Relaxed structures: C2 BaTi2O5(001) on C2/c Bi2Se3O10(110)

4 cells of BaTi2O5(001) on 2 of Bi2Se3O10(110), with [110] along [1-10]; the film is strained by +1.2% and −2.2% in the plane and +0.9% along its normal. The learned potential PET-MAD placed the film on the substrate, for up to three pairs of terminations. DFT then relaxed up to 6 Å on each side of the interface, with the rest of the substrate held and the rest of the film rigid, and the same atoms of each slab alone.

The interface (24 Ba, 24 Bi, 240 O, 36 Se and 48 Ti atoms), relaxed in r2SCAN+rVV10:
372
Lattice="-3.0391 8.1587 0 -13.0181 -8.1587 0 0 0 53.76" pbc="T T F"
O -6.872 -4.189 7.309
O -1.883 3.97 7.309
Se -13.963 -2.821 7.732
Se -5.935 -2.821 7.732
O -12.4 -3.33 7.928
O -7.41 4.829 7.928
O -9.742 -3.438 8.588
O -4.752 4.721 8.588
Se -10.064 -1.758 8.742
Se -5.075 6.401 8.742
O -14.143 -0.119 9.082
O -6.114 -0.119 9.082
O -11.517 0.771 9.081
O -3.488 0.771 9.081
Bi -8.004 -4.725 9.185
O -8.553 -1.164 9.174
Bi -3.015 3.434 9.185
O -3.563 6.994 9.174
O -14.424 -2.965 9.469
O -6.395 -2.965 9.469
O -10.35 -5.757 9.814
Se -12.982 0.798 9.807
Se -4.953 0.798 9.807
O -5.36 2.402 9.814
O -8.94 2.332 9.866
O -0.912 2.332 9.866
O -10.957 -1.88 10.228
O -5.968 6.279 10.228
Bi -11.898 -3.909 10.383
Bi -6.909 4.25 10.383
Bi -15.187 -1.369 10.898
Bi -7.158 -1.369 10.898
O -8.279 -3.397 11.187
O -3.29 4.762 11.187
O -13.032 0.241 11.368
O -5.004 0.241 11.368
Se -9.056 1.764 11.421
Se -1.027 1.764 11.421
O -8.899 0.129 11.547
O -0.87 0.129 11.547
O -13.074 -2.701 11.97
O -5.045 -2.701 11.97
O -10.578 2.006 12.004
O -2.549 2.007 12.004
O -12.856 -5.631 12.244
O -7.866 2.527 12.244
O -10.607 -3.99 12.291
O -5.617 4.169 12.291
Se -9.011 -3.726 12.729
Se -4.022 4.433 12.729
Bi -11.219 -0.469 12.809
Bi -3.19 -0.469 12.809
O -9.111 -2.052 13.248
O -4.122 6.107 13.248
Se -13.051 -3.212 13.646
Se -8.062 4.947 13.646
O -14.834 -0.143 13.655
O -6.806 -0.143 13.655
O -14.71 -2.988 13.962
O -6.681 -2.988 13.962
O -12.415 1.033 13.97
O -4.387 1.033 13.97
Se -11.035 -6.902 14.286
O -12.29 -1.812 14.277
O -4.262 -1.812 14.277
Se -6.045 1.257 14.286
O -9.985 0.097 14.684
O -1.956 0.097 14.684
Bi -7.921 -1.498 15.102
Bi -2.931 6.66 15.102
Se -10.06 1.76 15.272
Se -2.031 1.76 15.272
O -13.39 -6.274 15.639
O -8.666 -3.925 15.614
O -8.401 1.884 15.639
O -3.677 4.234 15.614
O -11.405 -4.386 15.85
O -6.415 3.772 15.85
O -13.999 0.757 15.978
O -5.971 0.757 15.978
Se -10.036 -3.751 16.525
Se -5.046 4.408 16.525
O -14.136 -2.189 16.567
O -6.107 -2.188 16.567
O -10.121 -2.109 16.723
O -5.132 6.05 16.723
O -10.82 1.45 16.776
O -2.792 1.45 16.776
Bi -11.935 -0.517 17.025
Bi -3.906 -0.517 17.025
Bi -12.151 -6.226 17.514
Bi -7.161 1.933 17.514
O -13.964 -4.634 17.815
O -8.276 -0.033 17.762
O -0.247 -0.033 17.762
O -8.975 3.525 17.815
O -9.95 -4.554 17.971
Se -14.05 -2.991 18.014
Se -6.021 -2.991 18.014
O -4.961 3.605 17.971
O -13.126 0.659 18.561
O -5.097 0.659 18.561
O -12.681 -2.356 18.689
O -4.652 -2.356 18.689
O -7.391 -2.817 18.924
O -10.695 -0.468 18.899
O -2.667 -0.468 18.899
O -2.401 5.341 18.924
Se -9.037 -0.344 19.266
Se -1.008 -0.344 19.266
Bi -11.175 2.915 19.437
Bi -3.147 2.915 19.437
O -9.111 1.319 19.854
O -1.083 1.319 19.854
O -11.795 -4.931 20.261
Se -13.051 0.159 20.253
Se -5.022 0.159 20.253
O -6.806 3.228 20.261
O -9.376 -3.755 20.577
O -14.71 0.384 20.568
O -6.681 0.384 20.568
O -4.387 4.404 20.577
Se -11.035 -3.531 20.892
O -12.29 1.56 20.884
O -4.262 1.56 20.884
Se -6.045 4.628 20.892
O -9.985 3.468 21.291
O -1.956 3.468 21.291
Bi -12.846 -6.27 21.73
Bi -7.897 1.87 21.712
Se -6.982 -3.023 21.791
Se -2.063 5.148 21.815
O -13.513 -2.689 22.22
O -5.347 -2.927 22.273
O -3.252 -1.149 22.358
O -11.068 -4.101 22.531
O -11.197 -0.963 22.492
O -8.537 -0.4 22.544
O -3.557 7.507 22.518
O -5.992 4.109 22.592
O -2.2 1.248 22.908
Se -2.019 -0.372 23.121
O -7.8 -3.264 23.246
O -14.098 1.031 23.236
Se -10.003 -0.168 23.286
O -6.132 1.252 23.289
O -10.167 1.467 23.323
O -2.803 4.766 23.386
Bi -9.095 -5.163 23.723
Bi -3.865 2.756 23.749
Bi -7.155 5.353 24.084
Bi -12.01 -2.798 24.229
O -13.067 -4.834 24.282
O -5.754 -1.126 24.498
O -2.127 -0.929 24.682
Se -6.063 0.478 24.749
O -9.936 -3.499 24.794
O -10.021 -0.758 24.834
Se -14.171 0.643 24.849
O -8.302 3.596 24.83
O -13.686 -0.925 25.089
O -2.367 2.327 25.302
O -4.561 4.259 25.367
Bi -3.061 6.085 25.355
O -12.656 -7.489 25.455
Bi -8.25 -2.224 25.503
O -4.814 1.248 25.505
O -13.122 1.719 25.54
O -7.822 -4.664 25.589
O -7.438 0.542 25.632
Se -13.934 -5.109 25.747
O -14.498 -3.487 26.005
Se -9.257 3.405 26.245
O -11.921 -3.234 26.552
O -6.266 -3.215 26.923
Se -10.437 -3.713 27.227
O -9.537 -2.27 27.222
Se -4.461 3.901 27.167
O -3.83 5.503 27.43
O -6.064 3.893 27.538
Ba -6.853 1.136 28.38
Ba -13.654 -2.893 28.54
O -10.914 -3.666 28.893
O -7.46 -1.392 28.911
O -1.008 2.639 29.003
O -8.049 -4.425 29.134
O -4.382 0.571 29.068
O -11.206 -6.415 29.244
O -1.505 -0.241 29.236
Ti -6.595 -2.908 29.311
O -4.74 -2.267 29.25
O -8.493 3.388 29.431
Ti -13.164 -7.013 29.494
Ti -3.381 -0.871 29.549
O -15.008 -0.69 29.512
Ti -9.75 -5.179 29.656
O -11.779 1.375 29.848
O -5.304 5.524 29.835
Ti -6.792 4.309 30.033
Ti -13.344 0.182 30.133
Ti -9.951 2.247 30.054
Ti -3.583 6.331 30.077
O -8.938 0.695 30.163
O -12.318 -1.393 30.295
O -5.796 2.689 30.324
O -2.495 4.769 30.331
Ti -7.935 -0.852 30.847
Ti -4.66 1.287 30.923
Ti -1.476 3.252 30.945
O -12.911 -3.904 30.953
Ti -11.213 -2.776 31.024
O -6.948 -2.589 31.046
O -9.683 -1.856 30.983
O -6.433 0.162 30.975
O -3.135 2.236 31.064
O -13.42 -6.64 31.195
O -10.158 -4.549 31.231
O -3.638 -0.477 31.242
O -10.118 2.604 31.718
O -7.089 4.563 31.701
O -3.685 6.708 31.742
O -13.576 0.494 31.791
Ba -10.96 0.236 32.735
Ba -7.655 2.181 32.738
Ba -4.504 4.303 32.711
Ba -14.249 -1.877 32.77
O -11.408 -2.707 32.883
O -8.12 -0.747 32.893
O -4.882 1.321 32.914
O -1.577 3.362 32.911
Ba -5.262 -1.574 33.002
Ba -11.773 -5.645 33.073
Ba -8.431 -3.591 33.051
Ba -1.991 0.481 33.087
O -15.546 0.128 34.024
O -12.295 2.183 34.011
O -9.03 4.199 34.024
O -5.795 6.245 34.015
O -12.566 -0.911 34.596
O -9.312 1.128 34.596
O -6.057 3.168 34.596
O -2.803 5.207 34.596
O -13.118 -3.642 34.831
Ti -11.391 -2.525 34.816
O -9.864 -1.603 34.831
Ti -8.136 -0.485 34.816
O -6.609 0.437 34.831
Ti -4.882 1.555 34.816
O -3.355 2.477 34.831
Ti -1.627 3.594 34.816
O -13.762 -6.153 35.534
O -10.507 -4.113 35.534
O -7.253 -2.073 35.534
O -3.998 -0.034 35.534
Ti -12.715 -7.713 35.701
Ti -9.46 -5.674 35.701
Ti -6.205 -3.634 35.701
Ti -2.951 -1.594 35.701
O -14.012 1.272 36.028
O -10.758 3.312 36.028
O -7.503 5.351 36.028
O -4.249 7.391 36.028
Ti -12.858 -0.505 36.328
Ti -9.604 1.535 36.328
Ti -6.349 3.574 36.328
Ti -3.095 5.614 36.328
O -14.74 -1.14 36.576
O -11.485 0.9 36.576
O -8.231 2.939 36.576
O -4.976 4.979 36.576
O -11.895 -1.987 36.834
O -8.64 0.052 36.834
O -5.386 2.092 36.834
O -2.131 4.132 36.834
Ba -12.399 -4.662 37.505
Ba -9.144 -2.623 37.505
Ba -5.89 -0.583 37.505
Ba -2.635 1.457 37.505
O -12.931 -7.358 38.177
O -9.677 -5.319 38.177
O -6.422 -3.279 38.177
O -3.168 -1.239 38.177
O -13.141 -0.054 38.432
O -9.887 1.985 38.432
O -6.632 4.025 38.432
O -3.378 6.065 38.432
Ti -15.026 -0.698 38.673
Ti -11.772 1.341 38.673
Ti -8.517 3.381 38.673
Ti -5.263 5.421 38.673
O -13.865 -2.46 38.979
O -10.61 -0.42 38.979
O -7.356 1.62 38.979
O -4.101 3.659 38.979
Ti -12.109 -1.635 39.309
Ti -8.854 0.405 39.309
Ti -5.6 2.445 39.309
Ti -2.345 4.484 39.309
O -11.098 -3.21 39.472
O -7.843 -1.17 39.472
O -4.588 0.87 39.472
O -1.334 2.909 39.472
Ti -13.245 -6.713 40.194
O -11.783 -5.688 40.182
Ti -9.99 -4.674 40.194
O -8.528 -3.648 40.182
Ti -6.736 -2.634 40.194
O -5.274 -1.608 40.182
Ti -3.481 -0.594 40.194
O -2.019 0.431 40.182
O -15.302 -0.272 40.41
O -12.048 1.768 40.41
O -8.793 3.808 40.41
O -5.539 5.848 40.41
O -12.302 -1.298 40.999
O -9.047 0.742 40.999
O -5.793 2.781 40.999
O -2.538 4.821 40.999
Ba -13.052 -3.68 41.923
Ba -6.543 0.399 41.923
Ba -9.775 -1.652 41.96
Ba -3.266 2.428 41.96
O -13.465 -6.628 42.111
O -10.19 -4.585 42.105
O -6.956 -2.548 42.111
O -3.681 -0.506 42.105
Ba -13.595 0.676 42.265
Ba -10.363 2.748 42.264
Ba -7.086 4.755 42.265
Ba -3.854 6.828 42.264
O -14.399 -1.711 43.27
O -11.067 0.355 43.257
O -7.89 2.368 43.27
O -4.558 4.434 43.257
O -11.421 -2.742 43.776
O -8.127 -0.662 43.798
O -4.912 1.337 43.776
O -1.618 3.418 43.798
O -11.918 -5.468 43.954
O -8.69 -3.428 44.039
O -5.409 -1.389 43.954
O -2.18 0.651 44.039
Ti -13.431 -6.395 44.089
Ti -10.248 -4.41 44.067
Ti -6.922 -2.315 44.089
Ti -3.739 -0.33 44.067
O -15.668 0.153 44.784
O -12.309 2.236 44.77
O -9.159 4.232 44.784
O -5.8 6.315 44.77
Ti -14.546 -1.387 44.939
Ti -11.31 0.624 44.926
Ti -8.037 2.693 44.939
Ti -4.801 4.703 44.926
O -12.822 -0.548 45.324
O -6.313 3.531 45.324
Ti -11.693 -2.344 45.467
Ti -8.438 -0.279 45.488
O -9.607 1.545 45.523
Ti -5.184 1.735 45.467
Ti -1.929 3.8 45.488
O -3.098 5.624 45.523
O -13.564 -2.963 45.766
O -10.308 -0.927 45.76
O -7.055 1.117 45.766
O -3.799 3.153 45.76
O -10.665 -3.746 45.974
O -7.538 -1.763 45.993
O -4.156 0.333 45.974
O -1.029 2.316 45.993
Ba -8.14 -4.231 46.486
Ba -1.631 -0.152 46.486

The strained slab of C2 BaTi2O5(001) alone (24 Ba, 120 O and 48 Ti atoms), relaxed in r2SCAN+rVV10:
192
Lattice="-3.0391 8.1587 0 -13.0181 -8.1587 0 0 0 32" pbc="T T F"
Ba -13.396 -3.067 7.012
Ba -6.887 1.012 7.012
O -10.885 -3.565 7.541
O -7.48 -1.474 7.496
O -4.376 0.514 7.541
O -0.971 2.606 7.496
O -11.237 -6.396 7.733
O -7.989 -4.362 7.712
O -4.728 -2.317 7.733
O -1.48 -0.283 7.712
Ti -13.124 -7.046 8.007
Ti -9.862 -4.984 8.041
Ti -6.615 -2.967 8.008
Ti -3.353 -0.905 8.042
O -14.985 -0.696 7.977
O -8.476 3.383 7.977
O -11.773 1.398 8.17
O -5.264 5.477 8.171
Ti -13.277 0.222 8.573
Ti -10.027 2.221 8.553
Ti -6.768 4.301 8.573
Ti -3.518 6.3 8.553
O -12.307 -1.411 8.735
O -8.931 0.682 8.682
O -5.798 2.668 8.735
O -2.422 4.761 8.682
Ti -11.155 -2.816 9.416
Ti -7.966 -0.846 9.423
Ti -4.646 1.263 9.416
Ti -1.457 3.233 9.423
O -12.926 -3.91 9.463
O -9.658 -1.834 9.541
O -6.417 0.17 9.463
O -3.149 2.245 9.541
O -13.422 -6.657 9.704
O -10.121 -4.571 9.731
O -6.913 -2.578 9.704
O -3.612 -0.491 9.731
O -13.509 0.503 10.242
O -10.172 2.555 10.221
O -7 4.582 10.242
O -3.663 6.635 10.221
Ba -14.187 -1.884 11.239
Ba -10.963 0.19 11.247
Ba -7.678 2.196 11.238
Ba -4.454 4.27 11.247
O -11.38 -2.76 11.396
O -8.101 -0.719 11.393
O -4.871 1.319 11.396
O -1.592 3.36 11.393
Ba -11.742 -5.642 11.549
Ba -5.233 -1.562 11.549
Ba -8.467 -3.617 11.585
Ba -1.958 0.462 11.585
O -15.528 0.115 12.516
O -12.281 2.155 12.511
O -9.019 4.194 12.516
O -5.771 6.235 12.511
O -12.552 -0.923 13.091
O -9.298 1.117 13.091
O -6.043 3.157 13.091
O -2.788 5.196 13.091
O -13.104 -3.654 13.326
Ti -11.376 -2.536 13.31
O -9.849 -1.614 13.326
Ti -8.122 -0.496 13.31
O -6.595 0.426 13.326
Ti -4.867 1.543 13.31
O -3.34 2.466 13.326
Ti -1.613 3.583 13.31
O -13.747 -6.164 14.028
O -10.493 -4.124 14.028
O -7.238 -2.085 14.028
O -3.984 -0.045 14.028
Ti -12.7 -7.725 14.195
Ti -9.446 -5.685 14.195
Ti -6.191 -3.645 14.195
Ti -2.937 -1.605 14.195
O -13.998 1.261 14.522
O -10.743 3.3 14.522
O -7.489 5.34 14.522
O -4.234 7.38 14.522
Ti -12.844 -0.516 14.823
Ti -9.589 1.523 14.823
Ti -6.335 3.563 14.823
Ti -3.08 5.603 14.823
O -14.725 -1.151 15.07
O -11.471 0.888 15.07
O -8.216 2.928 15.07
O -4.962 4.968 15.07
O -11.881 -1.998 15.328
O -8.626 0.041 15.328
O -5.372 2.081 15.328
O -2.117 4.121 15.328
Ba -12.385 -4.673 15.999
Ba -9.13 -2.634 15.999
Ba -5.875 -0.594 15.999
Ba -2.621 1.446 15.999
O -12.917 -7.37 16.672
O -9.662 -5.33 16.672
O -6.408 -3.29 16.672
O -3.153 -1.25 16.672
O -13.127 -0.065 16.926
O -9.872 1.974 16.926
O -6.618 4.014 16.926
O -3.363 6.053 16.926
Ti -15.012 -0.71 17.167
Ti -11.757 1.33 17.167
Ti -8.503 3.37 17.167
Ti -5.248 5.409 17.167
O -13.85 -2.471 17.473
O -10.596 -0.431 17.473
O -7.341 1.609 17.473
O -4.087 3.648 17.473
Ti -12.094 -1.646 17.803
Ti -8.84 0.394 17.803
Ti -5.585 2.434 17.803
Ti -2.331 4.473 17.803
O -11.083 -3.221 17.966
O -7.829 -1.181 17.966
O -4.574 0.858 17.966
O -1.32 2.898 17.966
Ti -13.23 -6.725 18.688
O -11.768 -5.699 18.676
Ti -9.976 -4.685 18.688
O -8.514 -3.659 18.676
Ti -6.721 -2.645 18.688
O -5.259 -1.619 18.676
Ti -3.467 -0.606 18.688
O -2.005 0.42 18.676
O -15.288 -0.283 18.904
O -12.033 1.757 18.904
O -8.779 3.797 18.904
O -5.524 5.836 18.904
O -12.287 -1.309 19.493
O -9.033 0.731 19.493
O -5.778 2.77 19.493
O -2.524 4.81 19.493
Ba -13.038 -3.691 20.417
Ba -6.529 0.388 20.417
Ba -9.761 -1.663 20.454
Ba -3.252 2.417 20.454
O -13.451 -6.639 20.605
O -10.175 -4.596 20.599
O -6.942 -2.559 20.605
O -3.666 -0.517 20.599
Ba -13.581 0.664 20.759
Ba -10.348 2.737 20.758
Ba -7.072 4.744 20.759
Ba -3.839 6.816 20.758
O -14.384 -1.722 21.764
O -11.052 0.344 21.751
O -7.875 2.357 21.764
O -4.543 4.423 21.751
O -11.407 -2.753 22.27
O -8.113 -0.673 22.292
O -4.898 1.326 22.27
O -1.604 3.406 22.292
O -11.904 -5.479 22.448
O -5.394 -1.4 22.448
O -8.675 -3.439 22.533
O -2.166 0.64 22.533
Ti -13.417 -6.406 22.583
Ti -10.234 -4.421 22.561
Ti -6.908 -2.326 22.583
Ti -3.725 -0.342 22.561
O -15.654 0.142 23.278
O -12.294 2.225 23.264
O -9.145 4.221 23.278
O -5.785 6.304 23.264
Ti -14.531 -1.398 23.433
Ti -11.296 0.612 23.421
Ti -8.022 2.682 23.433
Ti -4.786 4.692 23.421
O -12.808 -0.56 23.818
O -6.299 3.52 23.818
Ti -11.678 -2.356 23.961
Ti -8.423 -0.291 23.982
O -9.593 1.533 24.017
Ti -5.169 1.724 23.961
Ti -1.914 3.789 23.982
O -3.084 5.613 24.017
O -13.55 -2.974 24.261
O -10.294 -0.938 24.254
O -7.041 1.106 24.261
O -3.785 3.141 24.254
O -10.651 -3.757 24.468
O -7.524 -1.775 24.487
O -4.142 0.322 24.468
O -1.015 2.305 24.487
Ba -8.125 -4.243 24.98
Ba -1.616 -0.163 24.98
